Relaxed structures: La(001) on CaF2(110) (fluorite structure)

The metal film is strained to fit the substrate, and the learned potential PET-MAD placed it. DFT then relaxed the substrate's upper half and the film's two nearest planes, with the rest of the film rigid.

The interface (20 Ca, 40 F and 24 La atoms), relaxed in r2SCAN+rVV10:
84
Lattice="0 5.4162 0 -15.3192 0 0 0 0 29.5901" pbc="T T F"
F -13.405 1.294 5.5
F -9.575 1.294 5.5
F -5.745 1.294 5.5
F -1.915 1.294 5.5
F -13.404 4.127 5.501
F -9.575 4.127 5.501
F -5.745 4.127 5.501
F -1.915 4.127 5.501
Ca -11.49 0.003 5.657
Ca -7.66 0.003 5.657
Ca -3.83 0.003 5.657
Ca 0 0.003 5.657
F -11.49 1.362 7.443
F -7.66 1.362 7.443
F -3.83 1.362 7.443
F 0 1.362 7.443
Ca -13.404 2.71 7.361
Ca -9.575 2.71 7.361
Ca -5.745 2.71 7.361
Ca -1.915 2.71 7.361
F -11.49 4.058 7.443
F -7.66 4.058 7.443
F -3.83 4.058 7.443
F 0 4.058 7.443
Ca -11.489 0 9.341
Ca -7.66 0 9.341
Ca -3.83 0 9.341
Ca 0 0 9.341
F -13.404 1.354 9.341
F -9.575 1.354 9.341
F -5.745 1.354 9.341
F -1.915 1.354 9.341
F -13.404 4.062 9.341
F -9.575 4.062 9.341
F -5.745 4.062 9.341
F -1.915 4.062 9.341
F -15.299 1.376 11.218
F -3.848 1.375 11.218
Ca -13.396 2.713 11.246
Ca -5.751 2.713 11.246
F -3.817 4.057 11.24
F -0.011 4.057 11.24
F -11.491 1.351 11.288
F -7.656 1.351 11.287
Ca -9.573 2.707 11.272
Ca -1.914 2.708 11.301
F -11.488 4.067 11.284
F -7.659 4.067 11.283
Ca -3.806 0.013 13.046
Ca -0.019 0.014 13.046
F -1.914 1.297 13.115
F -13.468 1.374 13.202
F -9.572 1.364 13.242
F -5.677 1.374 13.201
F -13.469 4.036 13.198
F -9.572 4.04 13.242
F -5.676 4.036 13.197
Ca -11.509 5.412 13.181
Ca -7.635 5.412 13.181
F -1.912 4.127 13.295
La -13.899 2.687 15.377
La -5.242 2.687 15.376
La -9.565 2.694 15.455
La -1.912 5.157 16.076
La -11.981 5.394 16.906
La -7.149 5.393 16.904
La -14.859 0.005 18.317
La -4.27 0.005 18.32
La -12.055 2.699 18.655
La -7.072 2.7 18.655
La -1.905 2.659 18.663
La -9.563 0.013 18.81
La -14.667 2.697 21.241
La -9.56 2.697 21.241
La -4.454 2.697 21.241
La -12.114 5.405 21.241
La -7.007 5.405 21.241
La -1.901 5.405 21.241
La -12.114 2.697 23.856
La -7.007 2.697 23.856
La -1.901 2.697 23.856
La -14.667 5.405 23.856
La -9.56 5.405 23.856
La -4.454 5.405 23.856

The strained film alone (24 La atoms), relaxed in r2SCAN+rVV10:
24
Lattice="0 5.4162 0 -15.3192 0 0 0 0 29.5901" pbc="T T F"
La -1.941 0.005 16.249
La -4.476 2.687 16.218
La -14.689 2.7 16.275
La -9.518 2.681 16.298
La -12.155 5.398 16.315
La -6.946 5.396 16.295
La -9.541 0.006 18.741
La -12.142 2.692 18.75
La -6.955 2.695 18.741
La -1.906 2.701 18.781
La -14.692 5.398 18.761
La -4.423 5.407 18.768
La -14.667 2.697 21.241
La -9.56 2.697 21.241
La -4.454 2.697 21.241
La -12.114 5.405 21.241
La -7.007 5.405 21.241
La -1.901 5.405 21.241
La -12.114 2.697 23.856
La -7.007 2.697 23.856
La -1.901 2.697 23.856
La -14.667 5.405 23.856
La -9.56 5.405 23.856
La -4.454 5.405 23.856

The substrate's slab alone (20 Ca and 40 F atoms), relaxed in r2SCAN+rVV10:
60
Lattice="0 5.4162 0 -15.3192 0 0 0 0 29.5901" pbc="T T F"
F -13.405 1.294 5.5
F -9.575 1.294 5.5
F -5.745 1.294 5.5
F -1.915 1.294 5.5
F -13.404 4.127 5.501
F -9.575 4.127 5.501
F -5.745 4.127 5.501
F -1.915 4.127 5.501
Ca -11.49 0.003 5.657
Ca -7.66 0.003 5.657
Ca -3.83 0.003 5.657
Ca 0 0.003 5.657
F -11.49 1.362 7.443
F -7.66 1.362 7.443
F -3.83 1.362 7.443
F 0 1.362 7.443
Ca -13.404 2.71 7.361
Ca -9.575 2.71 7.361
Ca -5.745 2.71 7.361
Ca -1.915 2.71 7.361
F -11.49 4.058 7.443
F -7.66 4.058 7.443
F -3.83 4.058 7.443
F 0 4.058 7.443
Ca -11.489 0 9.342
Ca -7.66 0 9.342
Ca -3.83 0 9.342
Ca 0 0 9.342
F -13.404 1.354 9.341
F -9.575 1.354 9.341
F -5.745 1.354 9.341
F -1.915 1.354 9.341
F -13.404 4.062 9.341
F -9.575 4.062 9.341
F -5.745 4.062 9.341
F -1.915 4.062 9.341
F -11.49 1.36 11.239
F -7.66 1.36 11.239
F -3.83 1.36 11.239
F 0 1.36 11.239
F -11.49 4.056 11.239
F -7.66 4.056 11.239
F -3.83 4.056 11.239
F 0 4.056 11.239
Ca -13.405 2.708 11.322
Ca -9.575 2.708 11.322
Ca -5.745 2.708 11.322
Ca -1.915 2.708 11.322
Ca -11.49 0.001 13.025
Ca -7.66 0.001 13.025
Ca -3.83 0.001 13.025
Ca 0 0.001 13.025
F -13.404 1.293 13.18
F -9.575 1.293 13.18
F -5.745 1.293 13.18
F -1.915 1.293 13.18
F -13.405 4.126 13.18
F -9.575 4.126 13.18
F -5.745 4.126 13.18
F -1.915 4.126 13.18

The strained film alone (24 La atoms), relaxed in r2SCAN+rVV10:
24
Lattice="0 5.4162 0 -15.3192 0 0 0 0 29.5901" pbc="T T F"
La -14.135 1.623 15.617
La -9.028 1.623 15.617
La -3.922 1.623 15.617
La -11.582 4.331 15.617
La -6.475 4.331 15.617
La -1.369 4.331 15.617
La -11.582 1.623 18.087
La -6.475 1.623 18.087
La -1.369 1.623 18.087
La -14.135 4.331 18.087
La -9.028 4.331 18.087
La -3.922 4.331 18.087
La -14.135 1.623 20.636
La -9.028 1.623 20.636
La -3.922 1.623 20.636
La -11.582 4.331 20.636
La -6.475 4.331 20.636
La -1.369 4.331 20.636
La -11.582 1.623 23.251
La -6.475 1.623 23.251
La -1.369 1.623 23.251
La -14.135 4.331 23.251
La -9.028 4.331 23.251
La -3.922 4.331 23.251
